Relaxed structures: amorphous Ge31Te49Se20

A learned potential made each cell by melting and quenching, and DFT then relaxed it at 0 K.

A cell of the glass, with its volume free (31 Ge, 20 Se and 49 Te atoms), relaxed in r2SCAN+rVV10:
100
Lattice="14.8587 0 0 0 14.8587 0 0 0 14.8587" pbc="T T T"
Te 11.484 8.529 0.006
Te 0.619 11.592 0.212
Ge 5.159 3.182 0.269
Ge 7.01 7.059 0.306
Te 0.518 6.764 0.393
Te 9.054 0.734 0.825
Te 4.963 0.726 1.121
Te 4.276 8.111 1.087
Te 0.121 0.937 1.205
Ge 9.47 9.777 1.181
Ge 13.669 13.408 1.458
Ge 10.523 6.622 1.612
Te 13.351 4.213 1.818
Te 6.358 4.544 2.176
Te 14.054 8.37 2.21
Te 10.224 11.945 2.332
Se 6.2 12.468 2.433
Ge 4.365 6.114 2.728
Te 1.939 4.907 2.801
Se 2.186 13.299 2.945
Te 8.711 8.047 2.973
Ge 12.376 6.255 3.248
Te 11.512 0.4 3.35
Ge 1.409 0.651 3.439
Ge 12.06 2.94 3.701
Te 3.295 2.498 3.801
Te 4.949 10.745 3.787
Ge 6.903 14.17 4.119
Se 10.032 4.266 4.156
Te 1.077 8.947 4.276
Se 4.563 6.942 4.912
Ge 3.348 12.533 4.866
Ge 2.158 6.66 4.976
Se 4.674 14.442 5.448
Ge 7.407 10.314 5.474
Se 12.648 12.163 5.525
Ge 12.765 14.536 5.547
Te 6.943 2.792 5.717
Te 0.344 0.606 5.817
Se 13.055 3.254 5.88
Se 7.87 12.773 5.98
Ge 11.194 4.711 6.199
Te 12.216 7.126 6.242
Se 8.14 6.724 6.355
Te 2.067 11.258 6.795
Se 5.674 9.644 7.22
Ge 7.856 4.619 7.323
Se 3.244 2.248 7.447
Te 1.992 5.717 7.401
Te 9.59 10.079 7.457
Ge 5.772 13.115 7.487
Te 11.555 0.731 7.638
Ge 5.592 2.296 7.877
Te 13.532 12.093 7.941
Ge 9.778 7.431 8.143
Se 10.046 4.123 8.193
Te 0.72 7.88 8.425
Ge 13.318 6.593 8.543
Ge 7.404 9.785 8.804
Se 6.378 0.313 8.9
Te 11.171 13.174 8.948
Te 2.873 12.841 9.031
Se 13.631 4.304 9.129
Te 6.226 4.372 9.344
Te 0.11 1.079 9.528
Ge 2.439 2.143 9.694
Te 3.893 8.61 10.117
Se 11.961 7.559 10.238
Se 6.803 11.686 10.155
Te 7.822 7.698 10.275
Ge 4.444 11.154 10.474
Te 2.501 4.617 10.577
Te 8.89 1.827 10.753
Te 0.244 11.605 10.919
Te 4.015 0.505 11.078
Ge 14.79 4.973 11.142
Te 10.664 10.736 11.47
Te 9.156 14.083 11.59
Te 13.995 7.479 11.897
Ge 14.379 1.103 12.141
Te 11.275 2.635 12.05
Te 10.396 5.489 12.39
Te 2.355 8.082 12.378
Ge 9.555 8.405 12.389
Se 6.847 13.732 12.72
Te 13.144 10.686 12.833
Se 6.075 6.195 12.94
Ge 1.625 12.605 12.939
Se 14.34 3.493 12.951
Te 4.069 11.695 12.991
Te 2.067 0.401 13.125
Se 6.609 2.877 13.236
Ge 3.953 6.555 13.816
Te 7.727 9.668 14.02
Te 12.262 14.021 14.05
Ge 6.888 0.714 14.206
Te 2.875 4.18 14.389
Ge 11.491 1.71 14.727
Te 9.207 4.968 14.83
Ge 9.758 13.071 14.761

A cell of the glass, with its volume free (31 Ge, 20 Se and 49 Te atoms), relaxed in r2SCAN+rVV10:
100
Lattice="14.9297 0 0 0 14.9297 0 0 0 14.9297" pbc="T T T"
Te 13.932 14.241 0.028
Te 1.893 4.697 0.2
Te 11.452 7.7 0.184
Se 5.581 4.075 0.499
Ge 3.571 2.588 0.663
Te 5.202 10.12 0.974
Ge 3.258 6.685 1.105
Te 12.145 12.457 1.056
Te 4.832 14.075 1.128
Se 1.536 8.267 1.529
Te 13.886 5.051 1.705
Te 1.431 11.725 2.107
Te 9.061 0.097 2.271
Te 8.487 8.741 2.458
Te 12.322 2.153 2.909
Te 8.154 3.964 2.944
Ge 3.191 13.446 3.05
Ge 5.903 8.752 3.125
Te 11.797 6.15 3.214
Ge 2.801 9.583 3.172
Te 7.936 11.767 3.184
Te 4.741 6.398 3.266
Te 3.762 2.491 3.506
Te 1.764 0.616 3.702
Te 12.845 13.077 3.655
Ge 10.618 3.924 3.828
Te 13.568 9.247 3.828
Te 6.869 14.364 3.83
Ge 11.06 0.116 3.945
Te 0.729 5.152 3.86
Ge 6.198 10.642 4.798
Te 9.465 7.819 4.868
Ge 14.547 7.146 5.176
Te 4.238 12.403 5.304
Ge 7.891 3.943 5.518
Ge 11.483 9.351 5.475
Te 1.274 9.217 5.715
Te 3.309 4.501 5.929
Te 10.686 11.81 5.98
Se 13.766 2.199 6.105
Se 10.177 3.976 6.202
Se 6.873 6.03 6.166
Se 10.349 0.282 6.251
Te 6.493 1.975 6.478
Ge 12.697 6.021 6.552
Te 3.881 8.66 6.755
Se 7.04 9.806 6.945
Te 13.7 13.006 7.105
Ge 12.527 0.459 7.221
Se 1.174 13.93 7.184
Se 11.785 8.131 7.48
Te 2.731 2.551 7.743
Ge 8.671 11.449 7.673
Ge 0.172 2.944 7.94
Se 7.269 13.379 7.858
Te 3.492 6.366 8.266
Ge 6.112 5.572 8.359
Te 14.561 5.467 8.668
Ge 5.231 12.046 8.657
Te 6.692 3.092 8.991
Ge 1.92 13.15 9.315
Te 4.138 14.498 9.475
Ge 12.44 1.263 9.559
Te 2.339 10.592 9.566
Se 11.01 3.184 9.674
Se 9.665 11.02 9.797
Se 7.255 7.019 9.863
Se 14.713 1.802 9.973
Se 13.544 9.864 9.967
Te 8.13 14.87 10.296
Ge 12.572 4.828 10.386
Se 11.239 6.79 10.41
Ge 8.203 12.362 11.149
Se 0.4 13.439 11.089
Ge 0.324 11.03 11.217
Te 5.906 11.244 11.174
Te 11.872 14.351 11.259
Ge 12.757 8.272 11.562
Te 3.941 5.56 11.902
Ge 6.543 5.929 11.871
Se 7.772 3.879 12.105
Te 4.051 2.153 12.198
Ge 5.04 14.44 12.165
Te 3.592 8.313 12.275
Ge 13.165 4.783 12.786
Ge 8.916 0.286 12.873
Te 14.62 6.935 12.872
Te 11.037 9.493 13.072
Ge 12.551 0.831 13.366
Te 14.462 2.636 13.454
Ge 6.144 2.84 13.52
Te 9.16 12.685 13.548
Te 0.061 10.466 13.678
Te 7.266 7.323 13.934
Te 2.817 13.882 13.972
Se 10.472 1.697 14.11
Te 10.909 5.183 14.137
Se 7.073 0.812 14.353
Ge 4.804 7.923 14.529
Ge 2.546 11.175 14.522

A cell of the glass, with its volume free (31 Ge, 20 Se and 49 Te atoms), relaxed in r2SCAN+rVV10:
100
Lattice="14.8903 0 0 0 14.8903 0 0 0 14.8903" pbc="T T T"
Se 6.682 12.192 0.101
Ge 1.268 6.871 0.371
Se 6.863 7.96 0.434
Se 13.033 11.65 0.647
Ge 0.103 10.256 0.736
Ge 9.016 12.068 0.718
Te 1.584 4.433 1.006
Se 14.172 8.007 1.101
Se 3.11 8.115 1.302
Te 10.432 14.199 1.329
Ge 6.647 10.165 1.397
Te 0.768 0.148 1.822
Ge 9.224 2.135 1.84
Te 12.284 3.005 1.79
Se 6.793 1.255 1.891
Ge 3.417 11.801 2.024
Ge 3.246 1.013 2.197
Se 8.874 10.252 2.272
Ge 11.202 5.487 2.411
Te 8.496 4.815 2.669
Se 4.957 10.189 3.031
Te 1.13 10.986 3.002
Te 4.791 3.324 3.171
Te 4.229 13.761 3.529
Ge 13.715 5.861 3.877
Ge 10.685 14.294 4.032
Ge 7.227 0.591 4.147
Te 7.271 12.887 4.25
Te 13.197 14.757 4.391
Te 13.224 8.558 4.504
Se 9.453 1.426 4.599
Te 10.194 8.005 4.569
Te 0.579 3.121 4.706
Ge 8.023 6.405 4.762
Te 1.688 0.568 4.885
Te 2.973 4.656 4.899
Te 5.518 7.102 4.903
Se 12.004 4.383 5.105
Se 9.667 12.556 5.226
Te 5.386 1.72 5.667
Te 2.561 9.023 6.078
Se 0.281 6.047 6.175
Ge 10.82 6.085 6.269
Te 13.018 11.815 6.301
Ge 13.86 7.973 6.965
Te 8.513 5.328 7.113
Te 1.299 13.901 7.116
Te 4.592 10.578 7.231
Ge 13.442 14.349 7.167
Ge 13.846 4.197 7.283
Ge 5.888 8.297 7.26
Te 5.402 14.291 7.46
Te 8.367 8.886 7.918
Ge 0.97 8.844 8.117
Te 3.061 3.637 8.237
Te 11.778 10.454 8.337
Te 12.254 6.481 8.44
Se 10.54 14.016 8.589
Te 7.467 11.374 8.734
Te 7.936 2.34 9.03
Te 5.099 6.554 9.038
Ge 0.719 4.768 9.162
Ge 5.965 0.751 9.542
Te 1.033 11.015 9.572
Se 1.093 7.155 9.829
Se 0.051 0.349 9.866
Ge 9.893 0.909 9.959
Te 11.585 2.911 9.972
Ge 13.439 10.721 10.348
Ge 10.209 12.446 10.48
Te 3.971 2.319 10.573
Ge 6.318 7.957 10.936
Te 3.495 13.164 10.912
Ge 13.663 1.912 11.16
Te 6.518 10.568 11.24
Ge 2.034 0.455 11.363
Te 8.236 6.208 11.64
Se 12.764 12.695 11.626
Te 6.166 14.028 11.608
Te 0.327 3.941 11.759
Te 6.141 4.361 11.793
Ge 3.031 6.023 11.898
Te 9.328 14.516 12.131
Te 12.778 8.966 12.184
Se 4.365 8.188 12.465
Se 1.03 7.099 12.931
Te 12.734 5.358 13.2
Se 12.908 1.133 13.332
Ge 12.11 11.134 13.416
Te 1.525 10.408 13.461
Se 9.746 11.11 13.523
Te 9.185 2.918 13.767
Te 1.295 0.964 13.988
Ge 11.791 3.114 14.15
Te 4.077 4.629 14.253
Te 3.32 12.357 14.344
Ge 8.339 5.457 14.403
Te 4.044 0.953 14.56
Ge 4.686 7.22 14.689
Te 10.752 6.671 14.775

A cell of the glass, with its volume free (31 Ge, 20 Se and 49 Te atoms), relaxed in r2SCAN+rVV10:
100
Lattice="14.9925 0 0 0 14.9925 0 0 0 14.9925" pbc="T T T"
Ge 9.405 1.418 0.206
Te 10.897 3.529 0.187
Ge 3.637 6.126 0.232
Se 2.437 8.221 0.272
Te 10.95 14.317 0.298
Te 8.781 12.587 0.412
Ge 5.099 1.288 1.237
Ge 13.111 6.503 1.214
Se 10.718 7.001 1.333
Te 13.915 8.984 1.295
Ge 7.543 1.641 1.812
Ge 1.128 14.61 1.963
Te 7.258 4.263 2.082
Ge 9.802 4.93 2.085
Ge 14.121 2.782 2.354
Ge 2.579 7.943 2.63
Te 5.412 13.871 2.615
Te 3.314 5.399 2.728
Te 2.836 12.808 2.696
Se 14.297 13.35 2.889
Te 1.531 1.974 2.955
Te 14.08 5.259 3.287
Se 10.794 9.967 3.285
Se 7.789 7.591 3.48
Se 4.505 9.069 3.493
Te 12.223 1.599 3.673
Te 0.416 9.089 3.667
Te 8.454 0.328 3.91
Se 10.352 4.633 4.445
Ge 8.92 9.367 4.602
Te 11.631 11.882 4.739
Se 7.505 11.285 4.886
Ge 7.925 3.082 5.048
Se 5.177 2.22 5.187
Ge 8.806 6.347 5.232
Ge 6.073 14.803 5.156
Te 0.187 13.678 5.271
Ge 3.98 8.255 5.678
Te 3.046 5.89 5.888
Ge 13.044 2.063 6.113
Te 0.544 2.819 6.229
Te 2.056 9.918 6.282
Se 6.999 5.275 6.359
Se 9.731 8.142 6.503
Te 3.886 12.118 6.606
Te 12.889 10.585 6.839
Ge 6.153 10.782 6.789
Te 13.019 14.493 6.8
Se 5.906 8.467 7.087
Te 9.229 2.085 7.432
Ge 4.589 2.082 7.52
Te 11.562 3.69 7.522
Se 2.916 0.332 7.615
Te 0.464 6.709 7.621
Te 9.526 13.16 7.662
Ge 0.874 4.248 8.44
Ge 5.283 13.829 8.371
Ge 7.586 4.084 8.518
Te 12.77 6.703 8.574
Se 6.393 1.057 8.693
Ge 11.185 11.39 8.651
Ge 3.374 3.792 8.938
Te 0.457 12.726 8.945
Te 7.362 11.912 8.974
Se 9.376 5.593 9.242
Te 3.285 9.215 9.684
Te 5.048 5.633 9.775
Ge 2.744 0.387 10.038
Te 10.142 9.48 10.082
Te 14.122 9.46 10.176
Ge 1.39 10.794 10.516
Te 0.255 14.928 10.535
Te 12.037 12.943 10.705
Te 14.72 3.733 10.762
Ge 5.426 10.434 10.818
Te 4.244 13.415 10.802
Se 3.465 2.443 10.926
Ge 13.292 5.93 10.983
Te 9.172 0.231 11.187
Te 11.233 2.043 11.179
Ge 9.888 4.308 11.189
Se 6.779 8.338 11.207
Te 3.058 6.644 11.604
Ge 10.28 11.265 11.993
Ge 13.618 11.193 12.122
Se 11.327 5.82 12.334
Te 7.626 3.914 12.367
Te 14.631 7.473 12.64
Te 7.995 12.252 12.792
Ge 5.173 7.998 12.876
Te 1.119 11.408 13.043
Ge 8.018 1.462 13.168
Te 4.432 10.436 13.343
Se 2.96 4.72 13.421
Te 5.64 0.559 13.694
Te 11.844 10.535 13.933
Te 0.758 0.018 14.429
Te 14.577 5.313 14.401
Se 5.915 6.718 14.68
Te 13.55 1.675 14.948

A cell of the glass, with its volume free (31 Ge, 20 Se and 49 Te atoms), relaxed in r2SCAN+rVV10:
100
Lattice="14.8586 0 0 0 14.8586 0 0 0 14.8586" pbc="T T T"
Ge 0.573 5.206 0.048
Te 4.801 6.572 0.034
Ge 2.726 14.502 0.442
Te 3.394 8.838 0.838
Ge 6.512 13.911 0.83
Se 13.765 11.411 1.105
Se 14.677 3.127 1.26
Ge 9.442 5.725 1.286
Te 14.464 7.615 1.429
Se 10.352 9.849 1.365
Te 6.611 11.366 1.351
Ge 8.618 0.165 1.534
Se 10.374 13.403 1.603
Se 0.653 14.763 1.66
Te 11.574 4.297 1.771
Te 3.002 5.058 1.892
Te 4.573 0.167 2.17
Te 7.378 4.472 2.313
Ge 9.019 11.595 2.326
Se 2.547 11.344 2.417
Ge 9.543 7.925 2.491
Ge 0.502 12.517 2.505
Ge 2.009 7.482 2.616
Ge 12.997 6.107 3.01
Ge 1.024 3.627 3.279
Se 7.452 8.323 3.528
Te 8.438 1.181 3.887
Te 4.556 3.137 4.436
Ge 7.301 6.064 4.395
Te 11.291 7.555 4.458
Se 14.52 5.25 4.596
Te 13.045 10.167 4.648
Se 12.082 14.393 4.599
Te 0.929 1.294 4.723
Se 8.953 11.762 4.7
Ge 2.356 10.748 4.753
Ge 9.716 14.043 4.95
Te 1.834 8.245 5.162
Te 0.081 12.285 5.165
Te 4.712 11.522 5.367
Te 4.937 5.682 5.452
Te 5.543 1.202 6.201
Te 9.183 5.716 6.209
Te 12.679 3.244 6.41
Ge 11.97 0.746 6.65
Te 1.284 2.472 7.194
Ge 12.206 10.028 7.171
Te 9.485 0.331 7.308
Te 6.706 13.236 7.484
Te 5.8 8.375 7.557
Se 10.141 11.041 7.683
Ge 3.474 1.136 7.812
Te 12.277 7.55 7.793
Se 7.64 4.541 7.888
Ge 4.57 11.688 8.046
Te 2.458 13.514 8.097
Te 2.72 5.613 8.323
Se 13.331 14.691 8.403
Se 1.833 9.602 8.45
Te 11.542 3.614 8.881
Ge 3.59 8.017 8.934
Se 13.586 10.993 8.889
Ge 7.064 6.548 9.019
Te 0.135 5.932 9.174
Se 9.158 7.565 9.546
Ge 11.134 12.258 9.558
Te 8.125 13.006 9.936
Ge 12.714 1.544 9.961
Te 6.891 1.921 10.113
Ge 12.958 8.887 10.19
Te 4.151 1.743 10.296
Se 5.693 5.848 10.848
Ge 2.161 10.392 10.759
Te 6.625 10.833 10.845
Se 10.523 1.123 10.949
Te 2.677 13.044 10.973
Te 0.119 1.829 11.224
Ge 8.589 9.123 11.224
Ge 0.227 4.427 11.343
Te 3.968 8.584 11.475
Ge 6.95 3.998 11.722
Te 10.899 10.295 11.67
Se 9.299 4.424 12.038
Te 2.535 4.977 12.443
Te 0.084 9.602 12.365
Te 13.857 13.476 12.369
Ge 10.433 0.198 13.142
Te 13.085 4.576 13.12
Te 11.872 7.114 13.112
Te 8.835 12.901 13.094
Te 6.45 14.305 13.124
Se 2.755 0.931 13.347
Te 7.749 8.121 13.492
Ge 9.443 6.191 13.664
Ge 0.139 11.724 13.915
Te 5.892 3.449 14.032
Te 2.774 12.152 14.058
Te 12.726 0.232 14.283
Ge 3.257 3.161 14.313
Te 9.291 1.979 14.666

A cell of the glass, with its volume free (31 Ge, 20 Se and 49 Te atoms), relaxed in r2SCAN+rVV10:
100
Lattice="14.8814 0 0 0 14.8814 0 0 0 14.8814" pbc="T T T"
Ge 4.841 4.67 0.215
Ge 8.329 1.623 0.436
Te 9.728 3.835 0.371
Te 2.644 6.382 0.544
Te 8.721 9.561 0.692
Te 3.568 1.833 0.925
Ge 6.086 9.747 0.909
Te 6.11 12.343 1.437
Ge 12.415 13.76 1.418
Te 13.511 3.492 2.029
Se 14.733 13.285 2.003
Ge 3.376 7.954 2.413
Te 11.687 8.046 2.428
Se 2.529 10.196 2.356
Se 7.45 0.973 2.549
Se 5.95 4.614 2.473
Ge 5.473 2.325 2.614
Se 11.102 12.058 2.583
Se 5.695 8.336 2.773
Te 2.793 14.848 3.011
Se 11.356 0.649 3.13
Ge 2.199 4.535 3.143
Te 14.591 5.634 3.363
Te 9.204 7.44 3.488
Te 14.778 9.575 3.971
Te 5.944 12.159 4.119
Ge 12.862 2.246 4.22
Ge 14.832 12.195 4.151
Te 8.248 9.914 4.426
Ge 11.079 13.495 4.461
Ge 3.729 10.525 4.563
Te 2.883 6.687 4.71
Te 4.572 1.113 4.839
Te 12.172 9.457 5.059
Te 2.219 12.755 5.317
Te 14.832 1.137 5.545
Se 11.671 3.589 5.695
Te 1.172 3.763 5.743
Te 5.576 5.854 5.831
Te 8.991 13.565 5.874
Te 13.229 13.207 5.956
Ge 9.534 10.975 6.698
Te 8.05 2.11 6.94
Te 12.378 7.441 7.083
Te 3.352 2.867 7.278
Te 8.197 4.867 7.28
Te 3.38 8.975 7.605
Ge 13.046 2.873 7.696
Te 9.803 7.768 7.987
Ge 4.458 6.669 8.061
Se 11.769 0.769 8.162
Se 0.166 10.579 8.233
Te 7.271 10.671 8.165
Ge 0.949 8.225 8.376
Te 1.897 14.293 8.643
Se 6.707 14.178 8.887
Se 12.037 4.932 9.011
Te 2.713 4.997 9.071
Ge 7.604 1.425 9.405
Ge 1.566 11.881 9.592
Te 10.691 12.477 9.675
Ge 7.304 5.031 9.838
Te 6.13 7.3 9.935
Ge 10.344 9.564 9.93
Ge 8.065 12.455 9.859
Se 0.037 2.509 10.021
Te 5.665 3.033 10.154
Ge 11.024 0.159 10.301
Ge 13.714 4.528 10.533
Te 3.854 11.03 10.564
Te 12.73 8.607 10.879
Te 3.071 0.249 10.98
Se 9.203 1.412 11.141
Te 1.873 8.021 11.138
Se 9.111 5.035 11.399
Se 8.857 8.78 11.73
Te 14.769 12.153 11.724
Ge 0.358 5.995 11.941
Se 12.601 0.26 12.126
Te 7.244 12.509 12.357
Ge 0.286 2.627 12.456
Se 1.924 4.334 12.796
Ge 1.104 9.985 12.835
Ge 1.623 13.951 12.819
Te 12.722 3.698 12.917
Ge 3.372 10.942 13.145
Ge 8.89 10.668 13.155
Ge 12.259 9.239 13.336
Ge 7.938 4.43 13.419
Te 6.56 2.192 13.485
Te 5.056 9.035 13.522
Te 11.309 11.635 13.557
Te 13.717 6.059 14.133
Se 6.541 6.209 14.052
Te 0.436 0.824 14.336
Ge 11.729 0.753 14.481
Te 10.655 7.482 14.543
Te 3.34 13.082 14.582
Se 9.528 14.584 14.617
Te 14.475 9.209 14.813
